Relaxed structures from a DFT study of interstitial O in amorphous In-Zn oxide (In:Zn = 1:2)

They can include metastable forms and reference structures, such as a clean host or a free molecule. Learned potentials proposed many of the starting structures, and made any amorphous part.

A periodic cell (In24O85Zn48), relaxed in r2SCAN:
157
Lattice="12.6061 0 0 0 12.6061 0 0 0 12.6061" pbc="T T T"
O 4.722 4.454 0.12
Zn 4.407 12.264 0.313
Zn 5 8.225 0.391
O 12.595 8.281 0.355
Zn 1.249 11.851 0.436
In 8.06 9.95 0.469
O 9.607 5.007 0.608
Zn 11.669 6.601 0.625
O 5.945 9.882 0.585
O 10.244 10.274 0.557
In 11.863 1.514 0.922
Zn 8.142 3.759 0.923
O 12.586 4.925 0.898
O 4.192 1.652 1.113
Zn 2.538 2.686 1.186
Zn 8.72 0.589 1.504
In 8.617 6.738 1.528
O 1.234 1.212 1.631
O 7.109 5.327 1.614
O 7.475 2.142 1.766
O 2.087 7.168 1.79
O 0.764 10.646 1.873
O 7.846 11.479 2.012
O 10.663 0.149 2.103
O 10.696 2.764 2.086
In 5.057 5.131 2.058
Zn 1.479 5.337 2.128
Zn 0.829 8.694 2.112
Zn 11.38 10.931 2.055
O 5.049 7.283 2.215
O 4.149 11.78 2.219
Zn 5.871 10.83 2.281
O 2.995 4.192 2.443
O 10.603 6.744 2.398
O 8.104 8.56 2.517
In 11.05 4.666 2.589
Zn 2.459 11.113 2.812
Zn 4.372 1.02 2.915
Zn 3.384 7.551 3.282
Zn 8.704 10.318 3.367
Zn 1.347 1.107 3.578
Zn 10.749 1.479 3.575
O 10.675 9.988 3.633
O 0.263 4.913 3.675
Zn 10.996 8.058 3.736
O 2.94 9.438 3.702
In 6.98 2.392 3.761
In 6.579 7.939 3.778
O 5.374 4.111 3.891
O 0.353 8.228 4.007
O 6.132 10.119 4.061
O 3.076 1.813 4.242
O 5.686 0.84 4.315
O 8.998 1.643 4.344
O 1.4 11.807 4.417
O 12.398 1.751 4.56
In 3.253 4.031 4.649
O 7.699 6.3 4.618
O 2.768 6.203 4.663
Zn 0.835 6.489 4.747
O 10.361 4.447 4.8
O 5.012 7.816 5.075
Zn 4.369 9.703 5.053
In 1.347 9.756 5.124
Zn 6.349 11.765 5.128
O 8.668 10.773 5.277
Zn 9.161 0.129 5.467
In 12.365 3.735 5.453
Zn 9.415 6.128 5.506
O 7.314 3.272 5.617
O 10.442 7.861 5.647
Zn 9.289 3.138 5.737
In 6.326 5.087 5.689
Zn 0.153 0.059 5.783
In 10.574 10.076 5.817
In 3.754 0.762 5.944
O 1.768 3.643 6.149
O 4.514 11.397 6.073
O 10.902 12.503 6.325
O 0.105 5.81 6.449
O 2.712 8.867 6.449
O 7.458 0.077 6.479
O 4.379 4.823 6.498
In 3.768 6.936 6.47
O 12.521 10.239 6.589
O 1.815 0.494 6.861
O 6.768 6.547 7.245
Zn 11.375 7.028 7.186
Zn 8.136 10.986 7.247
In 7.008 1.888 7.334
O 4.827 1.727 7.445
O 11.964 2.79 7.418
O 9.176 2.422 7.531
O 9.857 5.725 7.536
Zn 1.29 2.222 7.695
Zn 10.663 1.175 7.842
In 1.402 5.078 7.93
O 5.553 7.098 7.898
O 9.889 10.233 7.882
Zn 4.81 10.861 7.907
Zn 1.836 8.621 8.14
O 6.59 3.823 8.202
O 2.644 6.776 8.323
O 6.652 10.522 8.253
In 4.519 3.718 8.444
Zn 10.795 4.109 8.389
Zn 8.305 6.351 8.502
O 12.489 7.979 8.533
Zn 2.096 12.121 8.524
Zn 6.318 8.729 8.605
In 11.954 10.051 8.658
O 2.441 3.51 8.795
O 4.287 9.131 9.137
O 1.463 10.335 9.168
O 8.047 8.168 9.3
O 3.931 11.914 9.265
O 12.436 4.9 9.406
O 1.412 1.067 9.481
O 7.168 1.273 9.482
Zn 9.033 9.765 9.61
O 10.791 0.479 9.708
Zn 5.208 0.712 9.701
In 7.785 3.382 9.784
In 4.102 7.207 9.998
O 9.828 3.68 10.095
O 4.516 5.188 10.069
Zn 12.514 6.792 10.051
O 7.94 5.606 10.324
Zn 2.614 2.22 10.384
O 4.515 2.412 10.362
O 10.927 9.889 10.441
Zn 12.531 0.905 10.539
In 3.214 10.29 10.572
Zn 10.108 1.991 10.92
Zn 7.576 0.069 11.008
Zn 7.611 7.478 11.043
O 8.351 10.889 11.085
O 1.627 6.059 11.191
Zn 9.68 5.319 11.269
O 11.074 6.684 11.324
In 0.28 4.324 11.477
Zn 3.223 4.777 11.486
Zn 6.093 5.238 11.453
O 5.759 7.203 11.495
In 10.374 11.659 11.524
O 11.89 2.497 11.658
O 3.313 8.438 11.677
O 5.797 0.318 11.759
O 7.153 3.478 11.776
O 2.067 3.266 11.948
Zn 10.84 8.7 12.035
O 9.179 0.779 12.122
O 2.822 11.627 12.052
O 12.246 12.443 12.161
In 5.489 2.381 12.3
O 8.787 8.029 12.437
Zn 1.782 7.535 12.465

A periodic cell (In24O85Zn48), relaxed in HSE06:
157
Lattice="12.6061 0 0 0 12.6061 0 0 0 12.6061" pbc="T T T"
O 4.717 4.463 0.122
Zn 1.145 11.498 0.234
O 12.605 8.294 0.339
Zn 4.311 12.31 0.297
Zn 5.021 8.212 0.376
In 8.073 9.956 0.468
O 10.246 10.291 0.54
O 9.598 5.006 0.627
Zn 11.672 6.612 0.616
O 5.978 9.85 0.592
Zn 8.113 3.772 0.931
O 12.599 4.949 0.897
In 11.941 1.492 0.952
O 4.193 1.67 1.102
Zn 2.549 2.729 1.198
Zn 8.741 0.591 1.514
In 8.626 6.74 1.532
O 7.101 5.359 1.597
O 1.243 1.361 1.729
O 7.528 2.155 1.817
O 2.09 7.179 1.783
O 0.745 10.622 1.866
O 7.861 11.47 2
O 10.69 0.169 2.106
O 10.759 2.775 2.073
In 5.066 5.132 2.059
Zn 1.483 5.353 2.148
Zn 0.822 8.672 2.124
Zn 11.347 10.938 2.074
O 5.041 7.275 2.221
O 4.129 11.791 2.198
Zn 5.862 10.841 2.255
O 10.609 6.737 2.393
O 3.018 4.23 2.46
O 8.104 8.531 2.544
In 11.07 4.67 2.579
Zn 2.426 11.148 2.807
Zn 4.37 1.025 2.91
Zn 3.378 7.57 3.28
Zn 8.674 10.299 3.38
Zn 1.351 1.179 3.636
Zn 10.758 1.519 3.566
O 10.66 9.974 3.638
O 0.257 4.933 3.684
Zn 10.995 8.049 3.742
O 2.923 9.463 3.693
In 7.01 2.38 3.786
In 6.562 7.933 3.77
O 5.383 4.12 3.887
O 0.352 8.228 4.018
O 6.146 10.131 4.04
O 5.711 0.842 4.28
O 3.111 1.826 4.274
O 9.023 1.647 4.373
O 1.362 11.806 4.412
O 12.382 1.775 4.605
O 7.675 6.309 4.632
In 3.269 4.051 4.654
O 2.78 6.217 4.669
O 10.366 4.452 4.809
Zn 0.847 6.493 4.769
Zn 4.372 9.729 5.011
O 5.012 7.848 5.078
In 1.34 9.765 5.118
Zn 6.353 11.784 5.115
O 8.688 10.787 5.28
Zn 9.19 0.138 5.5
In 12.362 3.76 5.463
Zn 9.401 6.125 5.508
O 7.314 3.276 5.629
O 10.433 7.85 5.648
In 6.323 5.081 5.67
Zn 0.145 0.073 5.781
Zn 9.293 3.142 5.752
In 10.566 10.049 5.816
In 3.762 0.772 5.96
O 1.766 3.67 6.129
O 4.514 11.414 6.052
O 2.683 8.857 6.434
O 10.917 12.499 6.372
O 7.464 0.087 6.478
O 4.39 4.835 6.489
O 0.11 5.814 6.469
In 3.776 6.952 6.461
O 12.501 10.19 6.584
O 1.827 0.499 6.857
Zn 11.359 7.014 7.193
Zn 8.148 10.988 7.231
In 7.024 1.887 7.348
O 6.745 6.484 7.278
O 4.845 1.735 7.432
O 11.97 2.814 7.424
O 9.177 2.421 7.544
O 9.848 5.719 7.552
Zn 1.289 2.227 7.674
Zn 10.668 1.188 7.864
In 1.401 5.078 7.936
O 5.572 7.092 7.871
O 9.893 10.211 7.878
Zn 4.839 10.868 7.879
Zn 1.794 8.595 8.108
O 6.595 3.793 8.238
O 6.666 10.502 8.219
O 2.647 6.768 8.305
In 4.531 3.722 8.43
Zn 10.795 4.111 8.417
Zn 8.294 6.335 8.524
O 12.472 7.963 8.55
Zn 2.09 12.125 8.528
Zn 6.338 8.717 8.602
In 11.946 10.027 8.646
O 2.456 3.513 8.756
O 4.323 9.108 9.11
O 1.456 10.323 9.151
O 3.936 11.898 9.234
O 8.053 8.158 9.315
O 12.453 4.883 9.432
O 1.403 1.069 9.477
O 7.167 1.264 9.491
Zn 9.032 9.765 9.607
O 10.787 0.496 9.735
Zn 5.2 0.713 9.692
In 7.785 3.359 9.809
In 4.119 7.2 9.968
O 9.816 3.669 10.12
O 4.507 5.189 10.056
Zn 12.512 6.772 10.072
O 4.5 2.413 10.336
O 7.935 5.593 10.349
Zn 2.597 2.249 10.354
O 10.934 9.919 10.432
Zn 12.529 0.914 10.545
In 3.243 10.253 10.505
Zn 7.545 0.065 11.037
Zn 10.123 1.995 10.971
Zn 7.62 7.472 11.057
O 8.346 10.887 11.087
O 1.612 6.052 11.203
Zn 9.675 5.313 11.292
O 11.055 6.698 11.329
Zn 6.087 5.237 11.447
In 0.291 4.311 11.501
Zn 3.221 4.796 11.483
O 5.759 7.201 11.472
In 10.354 11.675 11.513
O 3.315 8.42 11.627
O 5.745 0.322 11.747
O 11.911 2.484 11.694
O 7.13 3.455 11.783
O 2.079 3.276 11.936
Zn 10.843 8.719 12.021
O 2.801 11.53 12.009
O 9.158 0.767 12.125
O 12.245 12.422 12.155
In 5.446 2.389 12.26
Zn 1.795 7.537 12.458
O 8.783 8.035 12.457

A periodic cell (In24O85Zn48, charge -1, net moment 1 μB), relaxed in HSE06:
157
Lattice="12.6061 0 0 0 12.6061 0 0 0 12.6061" pbc="T T T"
O 4.711 4.372 0.137
Zn 4.909 8.327 0.282
O 12.584 8.363 0.298
Zn 4.292 12.358 0.291
In 8.074 10 0.391
Zn 1.248 11.895 0.438
O 10.228 10.313 0.497
Zn 11.765 6.662 0.584
O 6.026 9.831 0.644
O 9.547 4.975 0.742
Zn 8.036 3.774 0.945
O 12.535 4.939 0.904
In 11.891 1.555 0.982
O 4.244 1.666 1.14
O 6.946 5.499 1.142
Zn 2.571 2.669 1.212
Zn 8.736 0.648 1.541
In 8.587 6.778 1.505
O 1.241 1.221 1.686
O 1.952 7.159 1.8
O 7.567 2.205 1.921
O 0.779 10.688 1.863
O 7.863 11.516 1.948
In 5.029 5.099 2.041
Zn 11.376 10.994 2.005
Zn 1.437 5.306 2.123
Zn 0.799 8.743 2.066
O 10.662 0.205 2.154
O 10.792 2.803 2.186
O 4.95 7.26 2.186
Zn 5.891 10.948 2.227
O 4.128 11.806 2.179
O 10.634 6.828 2.304
O 2.949 4.188 2.466
O 8.111 8.627 2.514
In 11.006 4.745 2.552
Zn 2.479 11.095 2.845
Zn 4.433 1.018 2.949
Zn 3.261 7.564 3.178
Zn 8.712 10.386 3.322
Zn 1.352 1.12 3.64
Zn 10.716 1.524 3.65
In 6.381 8.09 3.554
O 10.691 10.03 3.584
O 5.38 3.969 3.715
O 0.19 4.949 3.674
O 7.992 6.581 3.735
Zn 11.049 8.113 3.662
O 2.993 9.427 3.735
In 6.938 2.47 3.875
O 0.392 8.252 4.016
O 6.081 10.178 3.992
O 3.119 1.767 4.278
O 5.744 0.815 4.365
O 1.406 11.787 4.427
O 8.988 1.735 4.489
O 12.396 1.763 4.616
In 3.351 3.975 4.647
O 2.856 6.199 4.609
Zn 0.908 6.483 4.704
O 10.28 4.594 4.886
Zn 4.402 9.665 5.127
O 5.282 7.848 5.249
In 1.387 9.75 5.154
O 8.69 10.855 5.206
Zn 9.275 6.316 5.284
Zn 6.3 11.711 5.25
In 12.36 3.776 5.44
Zn 9.115 0.179 5.558
O 10.442 7.911 5.564
O 7.252 3.392 5.725
Zn 0.148 0.021 5.813
Zn 9.241 3.252 5.821
In 10.573 10.142 5.755
In 3.765 0.705 5.978
O 1.767 3.636 6.101
O 4.462 11.364 6.136
O 0.172 5.791 6.397
In 3.802 6.884 6.39
O 2.738 8.831 6.442
O 10.883 12.551 6.373
O 4.365 4.667 6.481
O 12.5 10.315 6.522
O 7.451 0 6.631
In 6.391 5.097 6.605
O 7.963 6.426 6.738
O 1.832 0.473 6.868
Zn 11.478 7.089 6.982
Zn 8.1 10.843 7.21
In 7.011 1.854 7.377
O 11.946 2.817 7.42
Zn 6.86 8.064 7.434
O 6.504 9.894 7.399
O 4.855 1.69 7.452
O 9.117 2.472 7.606
Zn 1.26 2.185 7.661
O 5.475 6.788 7.796
O 9.876 10.204 7.82
Zn 10.627 1.217 7.876
In 1.43 5.041 7.913
Zn 4.766 10.429 7.954
O 2.676 6.649 8.209
Zn 1.981 8.568 8.246
O 6.531 3.816 8.288
O 10.478 5.959 8.267
O 12.55 8.018 8.432
In 4.428 3.566 8.522
Zn 2.162 12.107 8.538
Zn 10.981 4.067 8.595
Zn 8.692 6.4 8.643
In 11.984 10.029 8.598
O 2.38 3.421 8.779
O 8.036 8.168 9.176
O 3.861 8.999 9.159
O 1.393 10.398 9.175
O 4.027 11.736 9.215
O 1.362 1.011 9.461
O 7.139 1.308 9.504
O 0.012 4.852 9.52
In 4.431 7.043 9.595
Zn 9.051 9.716 9.573
Zn 5.193 0.592 9.707
Zn 11.854 6.684 9.663
O 10.774 0.539 9.754
In 7.801 3.41 9.825
O 4.574 5.051 10.067
O 9.825 3.688 10.191
O 4.434 2.267 10.327
Zn 2.521 2.158 10.42
O 7.943 5.617 10.367
O 10.912 9.911 10.373
Zn 12.533 0.917 10.595
In 3.081 10.297 10.635
Zn 7.498 7.564 10.922
Zn 10.15 2.023 11.03
O 8.341 10.924 10.996
Zn 7.583 0.142 11.058
Zn 9.622 5.314 11.403
O 1.795 5.997 11.41
O 10.982 6.706 11.353
O 5.647 7.249 11.38
In 0.411 4.373 11.534
Zn 3.288 4.816 11.509
In 10.366 11.687 11.461
O 11.943 2.535 11.72
Zn 6.183 5.319 11.725
O 5.78 0.298 11.764
O 7.15 3.386 11.784
O 2.731 11.889 11.899
O 2.12 3.213 11.977
Zn 10.843 8.737 11.99
O 3.209 8.834 12.08
O 9.171 0.779 12.151
In 5.413 2.376 12.209
O 12.193 12.469 12.214
Zn 1.807 7.593 12.423
O 8.683 8.052 12.381

A periodic cell (In24O85Zn48, charge -2), relaxed in r2SCAN:
157
Lattice="12.6061 0 0 0 12.6061 0 0 0 12.6061" pbc="T T T"
O 4.701 4.35 0.156
Zn 4.914 8.354 0.324
O 12.568 8.367 0.297
Zn 4.409 12.234 0.309
In 8.028 9.981 0.418
O 5.91 9.992 0.526
O 10.218 10.311 0.513
Zn 1.294 11.942 0.47
Zn 11.76 6.661 0.601
O 9.548 4.998 0.773
Zn 8.037 3.805 0.947
O 12.526 4.932 0.911
In 11.882 1.554 0.974
O 6.934 5.519 1.076
O 4.244 1.621 1.151
Zn 2.592 2.659 1.216
Zn 8.723 0.667 1.527
In 8.557 6.808 1.622
O 1.248 1.204 1.677
O 1.956 7.159 1.804
O 7.538 2.22 1.887
O 0.782 10.685 1.859
In 5.059 5.131 2.05
Zn 11.383 10.982 1.989
O 7.83 11.58 1.953
O 10.655 0.192 2.15
Zn 1.435 5.298 2.11
Zn 0.79 8.739 2.065
O 10.782 2.792 2.198
O 4.984 7.305 2.19
O 4.136 11.78 2.217
O 10.656 6.852 2.316
O 8.027 8.796 2.326
Zn 5.904 10.904 2.256
O 2.945 4.186 2.459
In 10.976 4.748 2.58
Zn 2.476 11.088 2.842
Zn 4.445 0.999 2.954
Zn 3.292 7.568 3.168
Zn 8.712 10.409 3.289
Zn 1.356 1.103 3.631
In 6.523 8.016 3.621
O 10.693 10.041 3.581
Zn 10.718 1.496 3.653
O 5.365 3.964 3.725
O 0.205 4.945 3.67
O 7.931 6.439 3.709
Zn 11.052 8.123 3.672
O 2.999 9.421 3.741
In 6.933 2.481 3.86
O 0.393 8.258 4.021
O 6.103 10.149 4.016
O 3.112 1.762 4.264
O 5.736 0.811 4.4
O 1.411 11.79 4.425
O 8.983 1.738 4.477
O 12.4 1.741 4.613
In 3.338 3.972 4.64
O 2.859 6.208 4.605
Zn 0.91 6.487 4.691
O 10.298 4.585 4.874
Zn 4.435 9.645 5.105
Zn 9.18 6.331 5.172
In 1.4 9.751 5.168
O 8.669 10.853 5.192
O 5.304 7.837 5.275
Zn 6.323 11.685 5.252
In 12.352 3.767 5.438
Zn 9.101 0.171 5.529
O 10.409 7.917 5.553
O 7.257 3.379 5.724
Zn 0.146 0.01 5.82
Zn 9.248 3.269 5.813
In 10.568 10.148 5.753
In 3.781 0.698 5.968
O 1.764 3.619 6.114
O 4.465 11.344 6.13
O 0.17 5.798 6.387
In 3.8 6.886 6.408
O 10.866 12.553 6.357
O 4.356 4.664 6.486
O 2.744 8.832 6.468
O 12.508 10.351 6.529
In 6.395 5.118 6.552
O 7.456 12.601 6.64
O 7.968 6.449 6.741
O 1.831 0.464 6.866
Zn 11.431 7.065 6.949
Zn 8.103 10.846 7.236
In 7.013 1.864 7.369
O 11.956 2.796 7.431
Zn 6.85 8.063 7.421
O 6.502 9.898 7.393
O 4.851 1.677 7.48
O 9.138 2.494 7.605
Zn 1.274 2.18 7.669
O 5.473 6.785 7.821
O 9.869 10.206 7.827
Zn 10.632 1.213 7.868
In 1.423 5.042 7.918
Zn 4.753 10.424 7.94
O 2.67 6.656 8.242
O 6.536 3.836 8.27
O 10.468 5.946 8.26
Zn 1.97 8.566 8.264
O 12.534 8.01 8.404
In 4.436 3.584 8.536
Zn 2.17 12.092 8.526
Zn 10.965 4.051 8.585
Zn 8.68 6.395 8.634
In 11.977 10.033 8.609
O 2.381 3.419 8.803
O 8.023 8.164 9.175
O 3.869 9.017 9.157
O 1.398 10.393 9.186
O 4.031 11.746 9.208
O 1.382 0.999 9.465
O 7.151 1.309 9.496
O 12.602 4.85 9.506
Zn 11.837 6.691 9.645
In 4.431 7.06 9.632
Zn 9.038 9.704 9.584
O 10.783 0.526 9.739
Zn 5.196 0.604 9.688
In 7.806 3.424 9.82
O 4.593 5.057 10.106
O 9.84 3.7 10.202
O 4.446 2.273 10.342
Zn 2.534 2.144 10.444
O 7.946 5.62 10.363
O 10.902 9.871 10.387
Zn 12.544 0.908 10.59
In 3.1 10.306 10.656
Zn 7.509 7.561 10.938
Zn 7.598 0.132 11.04
Zn 10.141 2.02 11.012
O 8.343 10.921 10.991
Zn 9.605 5.326 11.433
O 1.802 5.996 11.402
O 11.013 6.66 11.352
O 5.657 7.277 11.413
In 0.391 4.381 11.528
Zn 3.286 4.811 11.538
In 10.376 11.666 11.473
O 5.805 0.291 11.746
O 11.94 2.526 11.701
Zn 6.172 5.322 11.726
O 7.164 3.384 11.787
O 2.782 11.901 11.933
O 2.11 3.208 11.989
Zn 10.772 8.693 12.015
O 9.184 0.782 12.146
O 3.207 8.805 12.078
In 5.434 2.356 12.244
O 12.221 12.456 12.21
Zn 1.786 7.591 12.422
O 8.725 8.033 12.361

A periodic cell (In24O85Zn48, charge -2), relaxed in HSE06:
157
Lattice="12.6061 0 0 0 12.6061 0 0 0 12.6061" pbc="T T T"
O 4.697 4.363 0.15
Zn 4.918 8.356 0.293
O 12.563 8.356 0.313
Zn 4.365 12.275 0.299
In 8.046 9.97 0.431
Zn 1.267 11.912 0.446
O 5.943 9.963 0.527
O 10.222 10.321 0.507
Zn 11.736 6.656 0.603
O 9.541 5.001 0.786
Zn 8.023 3.807 0.948
O 12.53 4.94 0.913
In 11.895 1.554 0.979
O 4.246 1.636 1.135
O 6.931 5.521 1.079
Zn 2.588 2.666 1.21
Zn 8.727 0.661 1.535
In 8.554 6.801 1.633
O 1.248 1.214 1.683
O 1.962 7.167 1.813
O 7.571 2.231 1.92
O 0.783 10.686 1.861
O 7.841 11.567 1.948
In 5.061 5.125 2.044
Zn 11.373 10.989 2.003
Zn 1.436 5.311 2.122
Zn 0.794 8.739 2.075
O 10.669 0.208 2.15
O 10.816 2.806 2.191
O 4.984 7.284 2.189
Zn 5.905 10.897 2.24
O 4.139 11.789 2.204
O 10.646 6.84 2.329
O 8.024 8.781 2.334
O 2.943 4.187 2.462
In 10.989 4.75 2.581
Zn 2.478 11.091 2.846
Zn 4.441 1.007 2.947
Zn 3.302 7.569 3.177
Zn 8.697 10.393 3.303
Zn 1.356 1.115 3.639
Zn 10.721 1.523 3.647
In 6.511 8.009 3.607
O 10.687 10.032 3.587
O 5.359 3.946 3.699
O 0.198 4.955 3.675
O 7.92 6.448 3.711
Zn 11.054 8.116 3.684
O 2.99 9.426 3.741
In 6.938 2.482 3.87
O 0.394 8.257 4.031
O 6.115 10.152 4.007
O 3.12 1.758 4.277
O 5.746 0.822 4.374
O 1.401 11.783 4.429
O 8.992 1.732 4.484
O 12.402 1.757 4.619
In 3.349 3.976 4.635
O 2.862 6.201 4.61
Zn 0.917 6.484 4.705
O 10.306 4.577 4.881
Zn 4.438 9.657 5.088
Zn 9.17 6.324 5.172
O 5.276 7.843 5.239
In 1.394 9.75 5.166
O 8.69 10.855 5.202
Zn 6.313 11.709 5.232
In 12.358 3.778 5.437
Zn 9.118 0.176 5.551
O 10.408 7.905 5.563
O 7.252 3.379 5.728
Zn 0.148 0.016 5.814
Zn 9.245 3.259 5.811
In 10.566 10.128 5.756
In 3.781 0.701 5.975
O 1.768 3.636 6.095
O 4.469 11.355 6.122
O 0.172 5.793 6.398
In 3.808 6.89 6.393
O 10.883 12.554 6.374
O 4.377 4.668 6.472
O 2.733 8.827 6.454
O 12.494 10.317 6.526
O 7.453 0.002 6.629
In 6.403 5.107 6.573
O 7.967 6.429 6.755
O 1.841 0.469 6.867
Zn 11.434 7.057 6.963
Zn 8.096 10.844 7.209
In 7.02 1.86 7.375
O 11.957 2.812 7.427
O 6.508 9.888 7.424
O 4.862 1.691 7.455
Zn 6.87 8.058 7.462
O 9.129 2.48 7.601
Zn 1.271 2.184 7.652
O 5.471 6.79 7.803
O 9.87 10.202 7.823
Zn 10.631 1.218 7.875
In 1.427 5.041 7.911
Zn 4.756 10.424 7.939
O 2.677 6.643 8.214
Zn 1.969 8.556 8.249
O 6.54 3.828 8.28
O 10.478 5.942 8.28
O 12.537 8.006 8.418
In 4.441 3.582 8.517
Zn 2.161 12.103 8.54
Zn 10.979 4.053 8.607
Zn 8.689 6.384 8.648
In 11.976 10.015 8.603
O 2.393 3.421 8.765
O 8.046 8.157 9.189
O 3.856 9.002 9.152
O 1.386 10.395 9.18
O 4.026 11.737 9.208
O 1.37 1.012 9.465
O 7.148 1.31 9.498
O 0.019 4.839 9.519
In 4.436 7.054 9.606
Zn 9.045 9.716 9.584
Zn 5.192 0.597 9.701
Zn 11.851 6.674 9.658
O 10.778 0.535 9.751
In 7.795 3.414 9.833
O 4.572 5.059 10.079
O 9.82 3.688 10.205
O 4.439 2.277 10.32
Zn 2.525 2.176 10.414
O 7.941 5.609 10.373
O 10.912 9.894 10.383
Zn 12.534 0.915 10.591
In 3.085 10.29 10.637
Zn 7.519 7.557 10.947
Zn 10.15 2.018 11.026
O 8.347 10.921 11.001
Zn 7.588 0.13 11.056
Zn 9.601 5.322 11.444
O 1.789 5.997 11.416
O 11.004 6.665 11.355
O 5.655 7.27 11.381
In 0.399 4.382 11.545
Zn 3.284 4.822 11.523
In 10.366 11.673 11.477
O 5.785 0.308 11.741
O 11.944 2.533 11.717
Zn 6.173 5.328 11.731
O 7.144 3.376 11.788
O 2.764 11.865 11.922
O 2.113 3.214 11.977
Zn 10.791 8.712 12.011
O 9.177 0.779 12.149
O 3.204 8.803 12.059
In 5.405 2.372 12.214
O 12.206 12.465 12.21
Zn 1.786 7.593 12.434
O 8.725 8.029 12.379
